Relaxed structures from a DFT study of interstitial H in amorphous In-Ga oxide (In:Ga = 3:1)

They can include metastable forms and reference structures, such as a clean host or a free molecule. Learned potentials proposed many of the starting structures, and made any amorphous part.

A periodic cell (Ga18HIn54O108, charge +1), relaxed in HSE06:
181
Lattice="13.2832 0 0 0 13.2832 0 0 0 13.2832" pbc="T T T"
O 13.172 0.422 0.066
In 10.964 2.065 0.131
In 0.753 2.577 0.1
O 7.99 12.42 0.074
O 5.107 2.268 0.259
O 4.069 4.746 0.289
O 12.914 5.276 0.277
O 12.98 11.113 0.302
O 10.384 11.52 0.327
O 5.716 7.502 0.395
In 12.166 7.275 0.79
O 5.166 12.661 0.974
In 9.432 5.461 1.264
Ga 9.376 12.782 1.253
In 3.692 1.139 1.441
Ga 11.41 10.208 1.357
O 2.159 12.941 1.433
O 3.06 8.761 1.485
Ga 8.366 8.891 1.547
O 12.359 2.86 1.571
In 6.611 3.382 1.62
O 10.517 0.844 1.728
O 7.46 1.498 1.677
O 6.809 9.8 1.784
In 2.905 10.978 1.884
O 1.967 2.945 1.967
O 8.603 7.176 2.119
In 5.127 8.489 2.138
In 0.161 12.548 2.077
In 3.264 4.648 2.32
O 12.209 8.714 2.346
O 11.212 6.018 2.382
O 9.763 9.677 2.45
In 12.927 4.731 2.458
O 1.437 5.747 2.481
In 6.38 11.683 2.47
O 8.106 4.535 2.623
O 4.985 3.562 2.841
O 11.775 11.467 2.81
O 4.588 10.575 2.945
O 1.205 10.906 2.905
O 8.587 12.353 2.912
O 3.995 6.555 2.95
In 2.135 7.648 3.022
In 11.615 1.878 3.372
O 3.376 1.074 3.458
O 13.275 0.653 3.696
In 7.943 1.006 3.715
In 10.673 7.889 3.651
In 7.56 6.2 3.763
O 6.218 7.863 3.873
O 6.142 13.119 3.938
In 1.636 2.258 4.008
In 10.065 11.245 4.026
In 13.151 9.977 4.063
O 9.76 2.078 4.203
O 12.894 3.462 4.217
O 0.674 8.061 4.345
O 3.577 8.603 4.511
Ga 4.474 0.19 4.587
Ga 4.61 7.005 4.688
O 8.82 7.749 4.827
Ga 4.438 10.227 4.843
O 7.092 2.519 4.918
In 5.148 3.466 4.915
O 3.002 3.83 4.885
O 5.711 5.527 4.946
O 11.294 9.587 4.912
O 6.297 10.38 4.999
Ga 7.364 8.855 5.244
O 11.412 6.736 5.266
O 3.762 11.94 5.296
In 8.977 3.448 5.499
O 8.284 5.34 5.546
O 8.77 10.39 5.517
O 0.448 11.249 5.693
O 10.98 12.333 5.756
O 4.617 1.547 5.882
In 13.087 13.257 5.863
O 8.246 0.214 5.967
O 1.505 1.421 5.95
In 13.278 7.135 6.049
O 11.809 1.682 6.255
O 3.557 6.654 6.323
In 7.304 11.681 6.312
In 12.408 3.682 6.404
O 0.614 5.187 6.45
In 9.754 6.618 6.53
In 2.607 4.841 6.704
O 6.506 7.916 6.657
In 10.503 10.211 6.742
O 4.268 9.761 6.761
In 10.096 0.649 6.905
In 6.716 1.568 6.907
Ga 3.053 1.684 6.907
O 10.478 4.483 6.854
In 6.542 5.782 6.889
O 5.963 3.717 7.045
Ga 3.104 8.321 7.035
O 1.307 8.627 6.984
Ga 0.714 10.377 7.26
O 5.883 12.803 7.328
O 8.781 2.4 7.404
In 3.932 11.821 7.38
O 10.221 8.337 7.721
O 3.121 3.223 7.926
O 7.432 10.431 8.039
O 13.159 12.863 8.014
O 12.638 6.923 8.108
O 12.339 10.072 8.106
O 3.247 0.375 8.16
O 8.303 5.965 8.159
In 5.787 9.174 8.292
O 2.067 11.099 8.262
O 9.939 11.592 8.253
O 12.846 3.788 8.552
In 9.193 4.087 8.609
O 5.41 5.744 8.778
O 3.713 8.311 8.847
Ga 11.753 8.373 8.765
O 6.249 1.67 8.95
Ga 0.13 5.523 8.983
In 5.497 3.562 9.123
O 2.041 5.398 9.107
O 10.766 0.854 9.178
O 4.792 11.095 9.227
In 11.716 12.014 9.177
In 1.533 13.17 9.188
Ga 8.538 10.989 9.351
In 5.855 13.002 9.535
H 9.176 6.882 9.698
Ga 7.042 6.298 9.84
O 6.731 8.175 9.829
In 12.129 2.361 9.916
In 2.138 3.366 9.883
O 7.907 12.629 9.929
O 0.883 1.721 9.979
O 7.395 4.345 10.005
In 3.822 6.542 9.966
In 2.985 10.215 9.98
O 10.211 3.639 10.365
O 11.618 8.512 10.534
In 9.196 0.751 10.617
O 8.883 6.731 10.609
O 4.1 3.475 10.676
O 12.936 5.655 10.756
O 2.344 12.241 10.798
O 9.271 10.333 10.887
O 1.445 9.344 10.971
O 12.374 11.615 11.037
O 5.694 6.358 11.288
O 5.322 13.227 11.507
O 4.246 9.398 11.569
In 9.915 8.26 11.715
O 7.929 1.787 11.837
In 8.233 3.798 11.797
O 2.931 6.794 11.781
In 6.157 8.522 11.829
In 12.919 9.621 11.843
In 11.418 4.845 11.934
O 6.569 10.555 11.903
O 12.334 2.881 11.982
O 1.85 3.889 12.043
O 10.647 0.494 12.063
In 1.15 5.903 12.227
Ga 8.307 10.843 12.402
In 4.781 11.448 12.363
Ga 3.717 3.189 12.489
Ga 11.826 12.396 12.64
In 1.742 12.8 12.637
In 2.575 8.712 12.68
O 2.62 1.575 12.869
O 10.439 6.466 12.894
Ga 5.481 5.787 13.022
O 8.407 9.002 12.986
In 6.54 0.715 13.075
O 0.635 7.859 13.064
O 11.326 9.02 13.131
O 2.887 10.975 13.107
O 9.829 3.838 13.195
O 7.019 4.702 13.27

A periodic cell (Ga18HIn54O108, charge +1), relaxed in r2SCAN:
181
Lattice="13.2832 0 0 0 13.2832 0 0 0 13.2832" pbc="T T T"
O 13.217 0.355 0.107
In 10.908 2.043 0.216
O 5.1 2.293 0.248
In 0.714 2.61 0.16
O 4.005 4.787 0.267
O 13.032 5.154 0.322
O 5.75 7.511 0.324
O 12.9 11.021 0.34
O 10.266 11.394 0.272
In 12.27 7.192 0.88
O 5.271 12.658 0.969
Ga 9.354 12.768 1.199
In 9.506 5.362 1.348
Ga 11.388 10.122 1.335
In 3.809 1.046 1.431
Ga 8.384 8.862 1.422
O 2.204 12.923 1.449
O 3.055 8.768 1.46
O 7.481 1.548 1.64
In 6.585 3.427 1.612
O 6.824 9.805 1.618
O 12.276 2.818 1.65
O 10.552 0.723 1.782
In 2.896 10.951 1.849
O 8.575 7.139 2.001
O 1.73 3.151 2.07
In 5.144 8.465 2.07
In 0.161 12.533 2.077
In 3.224 4.72 2.308
O 12.238 8.685 2.378
O 9.743 9.623 2.412
In 13.031 4.643 2.516
O 1.42 5.871 2.507
O 11.269 5.958 2.461
In 6.394 11.624 2.541
O 8.106 4.511 2.676
O 4.931 3.596 2.824
O 11.757 11.428 2.773
O 8.512 12.324 2.834
O 4.014 6.612 2.932
O 4.59 10.534 2.904
O 1.213 10.884 2.918
In 2.12 7.737 3.063
O 3.365 1.163 3.435
In 11.61 1.821 3.452
O 0.016 0.616 3.738
In 7.924 1.032 3.675
In 7.556 6.224 3.744
In 10.685 7.849 3.659
O 6.217 7.912 3.848
O 6.099 13.161 3.925
In 10.032 11.239 3.961
In 1.611 2.28 4.069
In 13.119 9.993 4.079
O 9.726 2.109 4.156
O 12.909 3.421 4.317
O 0.665 8.098 4.428
O 3.53 8.63 4.536
Ga 4.434 0.239 4.577
Ga 4.609 7.046 4.685
O 8.811 7.742 4.776
Ga 4.41 10.246 4.806
O 7.064 2.553 4.886
In 5.112 3.505 4.904
O 2.968 3.869 4.939
O 5.708 5.565 4.942
O 11.25 9.575 4.89
O 6.279 10.434 4.889
Ga 7.383 8.9 5.196
O 3.714 11.966 5.238
O 11.396 6.712 5.306
In 8.983 3.444 5.509
O 8.718 10.408 5.47
O 8.28 5.347 5.558
O 10.954 12.343 5.642
O 0.42 11.22 5.738
O 8.217 0.23 5.892
O 4.579 1.577 5.888
In 13.037 13.229 5.895
O 1.482 1.417 6.026
In 13.244 7.156 6.11
In 7.231 11.73 6.247
O 11.743 1.649 6.305
O 3.547 6.702 6.317
In 12.414 3.645 6.476
O 0.582 5.21 6.559
In 9.731 6.623 6.562
O 6.53 7.97 6.62
O 4.282 9.793 6.722
In 10.48 10.259 6.697
In 2.598 4.897 6.768
In 6.707 1.596 6.865
O 10.471 4.445 6.888
In 6.565 5.815 6.884
In 10.04 0.56 6.988
Ga 3.042 1.694 6.955
O 5.944 3.7 7.028
Ga 3.088 8.371 7.024
O 1.275 8.624 7.093
Ga 0.631 10.374 7.335
In 3.859 11.817 7.329
O 5.817 12.893 7.299
O 8.718 2.363 7.421
O 10.123 8.404 7.664
O 3.161 3.239 7.976
O 7.395 10.498 7.995
O 13.063 12.783 8.043
O 9.889 11.771 8.069
O 3.26 0.377 8.217
O 8.315 5.991 8.187
O 12.51 6.916 8.15
O 12.243 10.066 8.167
In 5.823 9.147 8.305
O 2.034 11.105 8.27
O 12.946 3.743 8.628
In 9.178 4.073 8.631
O 5.375 5.851 8.68
O 3.745 8.379 8.84
Ga 11.59 8.364 8.775
Ga 0.116 5.545 8.986
O 6.103 1.759 9.065
In 5.32 3.743 9.055
O 2.047 5.443 9.086
O 4.771 11.072 9.171
Ga 8.444 11.298 9.212
In 1.464 13.133 9.179
O 10.721 0.792 9.298
In 11.584 11.984 9.292
In 5.66 12.966 9.51
O 7.766 12.99 9.509
H 6.847 1.887 9.685
O 6.928 8.189 9.813
In 2.042 3.366 9.885
O 7.313 4.235 9.857
Ga 7.209 6.296 9.865
O 0.852 1.656 10.042
In 12.081 2.297 9.955
In 3.834 6.601 9.957
In 2.988 10.247 10.012
O 10.307 3.692 10.348
O 11.379 8.544 10.542
O 4.041 3.482 10.675
O 9.452 11.248 10.748
In 9.152 0.5 10.822
O 12.957 5.697 10.778
O 2.406 12.272 10.771
O 1.428 9.341 10.971
O 8.614 6.234 11.14
O 12.472 11.582 11.067
O 5.657 6.362 11.196
O 5.298 13.241 11.51
O 4.351 9.418 11.569
O 7.877 1.92 11.657
In 8.263 4.03 11.729
O 6.766 10.63 11.749
O 2.962 6.822 11.793
In 9.879 7.808 11.783
In 6.306 8.546 11.795
In 12.855 9.527 11.85
In 11.489 4.746 11.946
O 12.331 2.799 12.041
O 1.818 3.866 12.02
O 10.704 0.456 12.164
In 1.198 5.893 12.246
Ga 8.532 10.927 12.341
In 4.938 11.409 12.408
Ga 3.686 3.213 12.492
In 1.815 12.847 12.616
In 2.605 8.736 12.66
Ga 11.86 12.339 12.663
O 8.49 9.024 12.81
Ga 5.444 5.802 12.942
In 6.58 0.832 13.005
O 2.614 1.619 12.975
O 10.615 6.311 13.026
O 0.645 7.849 13.056
O 2.953 10.996 13.063
O 8.105 12.63 13.117
O 9.792 3.785 13.222
O 11.288 8.873 13.153
O 6.929 4.691 13.254

A periodic cell (Ga18HIn54O108, charge +1), relaxed in HSE06:
181
Lattice="13.2832 0 0 0 13.2832 0 0 0 13.2832" pbc="T T T"
O 13.205 0.338 0.11
In 10.899 2.05 0.206
In 0.709 2.609 0.151
O 5.085 2.267 0.251
O 4.005 4.777 0.258
O 13.039 5.156 0.318
O 5.727 7.51 0.322
O 12.904 11.015 0.332
O 10.285 11.403 0.297
In 12.276 7.194 0.877
O 5.255 12.656 0.959
Ga 9.37 12.756 1.224
Ga 11.397 10.121 1.342
In 3.803 1.011 1.413
In 9.527 5.374 1.358
Ga 8.397 8.864 1.435
O 3.056 8.761 1.459
O 2.194 12.903 1.453
O 12.278 2.822 1.626
In 6.577 3.432 1.616
O 7.451 1.561 1.659
O 6.834 9.79 1.663
O 10.513 0.767 1.785
In 2.892 10.934 1.856
O 8.586 7.139 2.003
O 1.72 3.163 2.073
In 5.148 8.463 2.081
In 0.159 12.525 2.084
In 3.226 4.721 2.288
O 12.235 8.677 2.381
O 9.755 9.621 2.426
In 13.045 4.639 2.503
O 1.43 5.863 2.519
O 11.288 5.957 2.454
In 6.4 11.635 2.505
O 8.1 4.534 2.652
O 4.943 3.644 2.833
O 11.758 11.43 2.776
O 4.011 6.607 2.936
O 4.598 10.544 2.897
O 1.206 10.881 2.911
O 8.53 12.328 2.865
In 2.133 7.726 3.067
O 3.38 1.162 3.411
In 11.6 1.836 3.422
O 13.276 0.625 3.722
In 7.927 1.032 3.675
In 7.565 6.227 3.744
In 10.7 7.864 3.669
O 6.222 7.892 3.851
O 6.108 13.151 3.902
In 1.616 2.274 4.049
In 10.042 11.234 3.975
In 13.13 9.993 4.085
O 9.734 2.1 4.19
O 12.889 3.418 4.297
O 0.68 8.105 4.423
O 3.558 8.632 4.516
Ga 4.446 0.238 4.559
Ga 4.608 7.037 4.686
O 8.818 7.742 4.773
Ga 4.428 10.247 4.804
O 7.066 2.545 4.887
In 5.119 3.509 4.906
O 11.262 9.592 4.894
O 6.291 10.42 4.914
O 2.978 3.835 4.962
O 5.703 5.565 4.971
Ga 7.387 8.891 5.206
O 3.744 11.967 5.241
O 11.402 6.745 5.317
In 8.964 3.446 5.513
O 8.73 10.406 5.49
O 8.275 5.35 5.553
O 10.952 12.351 5.649
O 0.411 11.235 5.733
O 8.208 0.226 5.914
O 4.592 1.574 5.87
In 13.039 13.242 5.886
O 1.496 1.403 5.983
In 13.259 7.161 6.105
O 11.761 1.649 6.343
O 3.519 6.705 6.309
In 7.237 11.722 6.256
In 12.391 3.661 6.451
O 0.579 5.21 6.516
In 9.729 6.623 6.551
O 6.544 7.967 6.636
O 4.282 9.792 6.725
In 10.487 10.253 6.704
In 2.584 4.893 6.75
In 6.709 1.593 6.863
Ga 3.045 1.708 6.92
O 10.452 4.455 6.868
In 6.566 5.812 6.894
In 10.043 0.569 6.955
O 5.961 3.691 7.038
Ga 3.088 8.375 7.03
O 1.28 8.646 7.067
Ga 0.638 10.394 7.329
In 3.866 11.819 7.328
O 5.825 12.889 7.301
O 8.726 2.37 7.418
O 10.147 8.391 7.656
O 3.154 3.245 7.955
O 7.388 10.519 8.021
O 13.105 12.773 8.036
O 9.922 11.764 8.087
O 3.246 0.38 8.173
O 8.31 5.982 8.188
O 12.557 6.939 8.157
O 12.252 10.067 8.161
In 5.824 9.153 8.299
O 2.047 11.105 8.271
O 12.877 3.776 8.587
In 9.181 4.078 8.627
O 5.362 5.83 8.683
O 3.746 8.377 8.837
Ga 11.604 8.366 8.777
Ga 0.106 5.539 8.992
O 6.104 1.751 9.058
In 5.339 3.738 9.061
O 2.032 5.422 9.091
O 4.759 11.086 9.175
Ga 8.466 11.322 9.21
In 1.489 13.164 9.171
O 10.759 0.8 9.317
In 11.627 12.007 9.268
In 5.698 12.95 9.502
O 7.794 13.021 9.485
H 6.856 1.871 9.659
O 6.886 8.182 9.817
In 12.091 2.334 9.93
In 2.081 3.373 9.883
O 7.322 4.234 9.87
Ga 7.214 6.298 9.876
In 3.834 6.607 9.947
O 0.858 1.704 9.971
In 2.972 10.259 10.014
O 10.3 3.705 10.341
O 11.367 8.535 10.543
O 4.056 3.45 10.674
In 9.181 0.515 10.797
O 12.951 5.669 10.782
O 9.389 11.279 10.787
O 2.362 12.286 10.781
O 1.417 9.376 10.996
O 12.414 11.569 11.069
O 8.609 6.248 11.152
O 5.643 6.36 11.198
O 5.348 13.219 11.499
O 4.312 9.421 11.562
O 7.913 1.9 11.689
In 8.261 4.022 11.736
O 2.932 6.826 11.76
In 9.877 7.812 11.8
In 6.25 8.536 11.788
In 12.839 9.531 11.849
O 6.719 10.59 11.809
O 12.323 2.792 12.028
O 1.825 3.857 12.02
In 11.487 4.743 11.954
O 10.659 0.443 12.207
In 1.191 5.882 12.232
Ga 8.482 10.923 12.365
In 4.915 11.419 12.405
Ga 3.686 3.194 12.495
In 1.787 12.824 12.635
In 2.589 8.727 12.658
Ga 11.837 12.328 12.671
O 8.509 9.037 12.831
Ga 5.443 5.795 12.94
In 6.593 0.826 13.015
O 2.593 1.607 12.984
O 10.624 6.311 13.024
O 0.644 7.831 13.048
O 2.957 11.002 13.076
O 9.796 3.799 13.222
O 6.905 4.661 13.238
O 11.3 8.869 13.158
O 8.049 12.566 13.226

A periodic cell (Ga18HIn54O108, charge -1), relaxed in r2SCAN:
181
Lattice="13.2832 0 0 0 13.2832 0 0 0 13.2832" pbc="T T T"
O 13.189 0.492 0.014
In 10.904 2.149 0.042
In 0.71 2.587 0.091
O 12.806 5.358 0.241
O 7.885 12.375 0.194
O 5.058 2.284 0.311
O 4.086 4.78 0.268
O 12.987 11.196 0.295
O 10.385 11.643 0.293
O 5.801 7.499 0.368
In 12.097 7.344 0.762
O 5.102 12.642 0.958
In 9.313 5.53 1.178
Ga 11.384 10.289 1.341
Ga 9.34 12.845 1.26
O 3.094 8.77 1.439
O 2.152 12.947 1.421
In 3.615 1.196 1.484
O 12.336 2.905 1.538
In 6.554 3.414 1.599
Ga 8.36 8.961 1.582
O 10.481 0.928 1.652
O 7.397 1.508 1.708
O 6.782 9.82 1.812
In 2.935 10.995 1.844
O 2.015 2.929 1.961
In 5.136 8.477 2.112
In 0.176 12.546 2.064
In 3.27 4.686 2.249
O 8.59 7.244 2.156
O 12.187 8.768 2.329
In 12.865 4.798 2.405
O 1.427 5.751 2.39
O 11.133 6.054 2.353
In 6.389 11.738 2.428
O 9.763 9.755 2.46
O 8.042 4.58 2.587
O 1.208 10.843 2.844
O 11.771 11.521 2.797
O 4.944 3.584 2.884
O 3.995 6.56 2.929
O 4.603 10.642 2.936
O 8.595 12.399 2.93
In 2.121 7.667 2.959
In 11.619 1.903 3.339
O 3.343 1.088 3.512
In 10.64 7.902 3.621
O 0.013 0.688 3.654
In 7.927 1.038 3.733
In 7.504 6.221 3.774
O 6.187 7.884 3.894
In 13.16 9.925 4.045
In 10.071 11.284 4.036
O 6.139 13.124 3.957
O 9.754 2.124 4.143
In 1.653 2.346 4.066
O 12.951 3.513 4.177
O 0.641 7.973 4.297
O 3.565 8.663 4.37
Ga 4.482 0.215 4.612
Ga 4.53 7.039 4.7
O 8.807 7.781 4.831
Ga 4.407 10.258 4.806
O 7.084 2.551 4.917
O 11.28 9.596 4.893
In 5.127 3.496 4.976
O 5.623 5.576 5.041
O 2.997 3.796 5.149
O 6.255 10.389 5.057
O 11.436 6.76 5.224
Ga 7.335 8.868 5.254
O 3.727 11.963 5.28
In 8.969 3.473 5.489
O 8.233 5.36 5.524
O 8.734 10.402 5.497
O 0.469 11.244 5.612
O 10.988 12.336 5.722
In 13.088 13.238 5.791
O 4.635 1.547 5.921
O 8.246 0.238 5.963
O 1.467 1.426 5.985
O 11.831 1.666 6.149
In 0.03 7.059 6.055
O 3.29 6.781 6.18
In 7.301 11.703 6.338
In 12.476 3.629 6.354
In 9.758 6.616 6.476
O 10.555 4.505 6.628
O 0.649 5.108 6.694
O 6.496 7.914 6.676
O 4.2 9.748 6.725
In 10.452 10.147 6.729
In 10.126 0.629 6.908
Ga 3.044 1.712 6.904
O 1.161 8.698 6.934
In 6.778 1.617 6.967
In 2.789 4.928 7.024
In 6.517 5.786 6.99
Ga 2.95 8.387 7.045
O 6.056 3.693 7.062
Ga 0.609 10.479 7.261
O 5.877 12.84 7.34
O 8.917 2.423 7.389
In 3.908 11.832 7.356
O 10.147 8.309 7.725
O 13.169 12.644 7.919
O 3.139 3.126 8.062
O 8.39 5.883 8.062
O 12.547 6.873 8.075
O 12.261 10.03 8.105
O 7.399 10.404 8.06
O 3.226 0.368 8.151
In 5.7 9.197 8.249
O 2.058 11.071 8.226
O 9.864 11.551 8.18
O 4.728 5.548 8.382
O 12.291 3.782 8.636
In 9.808 4.035 8.582
O 3.505 8.334 8.837
Ga 11.684 8.308 8.768
Ga 0.003 5.417 8.926
O 10.844 0.646 9.03
O 6.274 1.735 9.02
In 5.471 3.646 9.143
O 1.901 5.288 9.147
In 1.483 13.13 9.132
O 4.762 11.116 9.202
In 11.649 11.916 9.169
Ga 8.493 11.046 9.353
In 5.786 13.059 9.53
H 6.126 8.237 9.634
O 7.862 12.708 9.844
O 0.819 1.695 9.927
Ga 8.208 6.126 9.89
In 12.035 2.147 10.04
In 2.145 3.312 9.975
In 3.796 6.575 9.964
In 2.97 10.215 9.965
O 7.276 4.493 10.067
O 9.941 5.459 10.213
O 9.871 2.825 10.316
In 9.151 0.859 10.492
O 11.601 8.549 10.532
O 4.112 3.435 10.743
O 12.927 5.708 10.716
O 8.115 7.648 10.831
O 2.338 12.248 10.751
O 1.435 9.335 10.95
O 9.359 10.535 10.886
O 12.447 11.651 11.015
O 5.541 6.452 11.174
O 4.297 9.36 11.541
O 5.263 13.198 11.515
In 8.168 3.68 11.72
In 6.292 8.427 11.71
In 9.876 8.381 11.687
O 6.644 10.52 11.717
In 11.299 5.016 11.815
O 2.865 6.787 11.785
In 12.932 9.661 11.842
O 10.758 0.582 11.883
O 7.894 1.681 11.978
O 12.286 3.025 11.951
O 1.824 3.907 12.093
In 1.077 5.932 12.21
In 4.83 11.356 12.315
Ga 8.322 10.92 12.4
Ga 3.703 3.204 12.527
Ga 11.839 12.472 12.593
In 1.761 12.813 12.602
In 2.589 8.707 12.65
O 2.6 1.58 12.843
Ga 5.47 5.825 12.896
O 10.33 6.614 12.894
In 6.455 0.7 13.112
O 9.785 3.924 13.101
O 0.608 7.923 13.084
O 11.319 9.129 13.112
O 8.496 9.187 13.074
O 2.885 10.972 13.056
O 6.99 4.711 13.212

A periodic cell (Ga18HIn54O108, charge -1), relaxed in r2SCAN:
181
Lattice="13.2832 0 0 0 13.2832 0 0 0 13.2832" pbc="T T T"
O 13.18 0.5 0.026
In 10.926 2.136 0.071
In 0.705 2.602 0.087
O 4.098 4.791 0.242
O 7.904 12.415 0.188
O 5.061 2.302 0.293
O 12.82 5.362 0.255
O 5.771 7.513 0.338
O 12.993 11.201 0.313
O 10.386 11.626 0.326
In 12.115 7.346 0.787
O 5.114 12.672 0.946
In 9.337 5.533 1.222
Ga 9.354 12.854 1.272
O 3.097 8.78 1.444
Ga 11.387 10.283 1.366
O 2.153 12.961 1.418
In 3.623 1.211 1.477
O 12.355 2.907 1.557
In 6.563 3.434 1.576
Ga 8.37 8.967 1.609
O 10.504 0.921 1.693
O 7.414 1.532 1.694
O 6.786 9.826 1.81
In 2.932 11.007 1.848
O 2.011 2.953 1.963
In 5.14 8.485 2.11
In 0.177 12.562 2.077
In 3.28 4.699 2.231
O 8.605 7.25 2.188
In 12.884 4.796 2.43
O 1.438 5.763 2.398
O 11.153 6.053 2.386
O 12.184 8.764 2.35
In 6.393 11.753 2.414
O 9.768 9.755 2.496
O 8.035 4.591 2.6
O 11.784 11.512 2.824
O 4.951 3.591 2.864
O 4.01 6.569 2.92
O 4.609 10.661 2.927
O 1.213 10.86 2.856
O 8.595 12.403 2.934
In 2.129 7.676 2.968
In 11.622 1.923 3.369
O 3.333 1.105 3.504
O 0.009 0.698 3.671
In 7.93 1.05 3.721
In 10.646 7.885 3.66
In 7.524 6.212 3.815
O 6.207 7.889 3.885
O 6.129 13.146 3.934
In 1.645 2.367 4.069
In 13.162 9.942 4.054
In 10.073 11.288 4.052
O 9.75 2.154 4.15
O 12.934 3.524 4.217
O 0.641 7.987 4.296
O 3.584 8.673 4.352
Ga 4.471 0.218 4.594
Ga 4.553 7.052 4.691
Ga 4.417 10.269 4.796
O 7.084 2.55 4.914
O 8.812 7.757 4.874
O 11.294 9.574 4.921
In 5.133 3.5 4.957
O 5.648 5.583 5.022
O 6.264 10.391 5.048
O 3.009 3.803 5.138
O 11.421 6.702 5.261
Ga 7.34 8.865 5.252
O 3.72 11.967 5.267
In 8.976 3.453 5.536
O 8.744 10.385 5.504
O 8.252 5.343 5.588
O 0.467 11.262 5.619
O 10.991 12.335 5.733
In 13.078 13.258 5.808
O 8.254 0.218 5.939
O 4.621 1.546 5.91
O 1.454 1.444 5.986
In 0.026 7.076 6.052
O 11.797 1.687 6.185
O 3.323 6.796 6.173
In 7.313 11.69 6.338
In 12.461 3.655 6.442
In 9.764 6.59 6.55
O 0.675 5.151 6.632
O 6.471 7.921 6.665
O 4.199 9.759 6.717
In 10.455 10.135 6.744
In 10.11 0.606 6.938
In 6.73 1.584 6.931
Ga 3.031 1.719 6.898
O 10.499 4.476 6.872
O 1.167 8.711 6.929
O 6.035 3.696 7.039
In 2.78 4.944 6.998
In 6.476 5.797 6.998
Ga 2.956 8.393 7.043
Ga 0.613 10.492 7.263
In 3.899 11.836 7.345
O 5.87 12.813 7.315
O 8.807 2.37 7.404
O 10.163 8.301 7.751
O 13.181 12.644 7.928
O 3.214 0.372 8.139
O 3.115 3.141 8.055
O 12.569 6.886 8.092
O 12.272 10.033 8.12
O 7.411 10.402 8.072
O 8.301 5.962 8.159
In 5.699 9.208 8.242
O 2.062 11.071 8.235
O 9.876 11.546 8.187
O 4.722 5.551 8.37
O 12.679 3.727 8.637
In 9.344 4.022 8.672
O 3.508 8.337 8.836
Ga 11.705 8.32 8.787
O 10.86 0.631 9.043
O 6.193 1.706 8.968
Ga 0.059 5.464 8.958
In 5.379 3.598 9.096
O 1.944 5.343 9.171
O 4.762 11.117 9.195
In 11.662 11.917 9.182
In 1.493 13.123 9.152
Ga 8.502 11.053 9.365
In 5.79 13.041 9.521
H 6.103 8.247 9.633
O 7.873 12.728 9.82
O 0.828 1.635 10.034
In 12.053 2.195 9.983
In 2.073 3.318 9.954
O 7.25 4.369 9.962
Ga 7.957 6.159 9.998
In 3.803 6.569 9.957
In 2.974 10.211 9.967
O 9.929 2.794 10.267
In 9.173 0.847 10.526
O 9.618 5.332 10.505
O 11.595 8.545 10.552
O 4.054 3.449 10.718
O 12.883 5.741 10.732
O 8.086 7.736 10.839
O 2.365 12.239 10.766
O 9.364 10.556 10.904
O 1.439 9.327 10.956
O 12.452 11.649 11.033
O 5.635 6.431 11.12
O 4.303 9.379 11.543
O 5.279 13.223 11.506
In 8.247 3.754 11.713
In 9.874 8.381 11.717
In 6.281 8.479 11.728
O 6.645 10.561 11.748
O 2.901 6.79 11.794
O 7.897 1.749 11.943
O 12.268 3.024 11.944
In 11.29 5.015 11.867
In 12.939 9.661 11.858
O 10.713 0.551 11.953
O 1.802 3.925 12.085
In 1.083 5.95 12.207
In 4.821 11.396 12.323
Ga 8.334 10.938 12.422
Ga 3.693 3.212 12.506
Ga 11.836 12.462 12.614
In 1.75 12.828 12.601
In 2.602 8.715 12.658
O 2.595 1.598 12.848
Ga 5.484 5.832 12.867
O 10.343 6.63 12.94
In 6.478 0.738 13.089
O 0.625 7.921 13.093
O 11.334 9.13 13.129
O 8.51 9.207 13.102
O 2.885 10.979 13.063
O 9.814 3.911 13.176
O 7.013 4.737 13.19
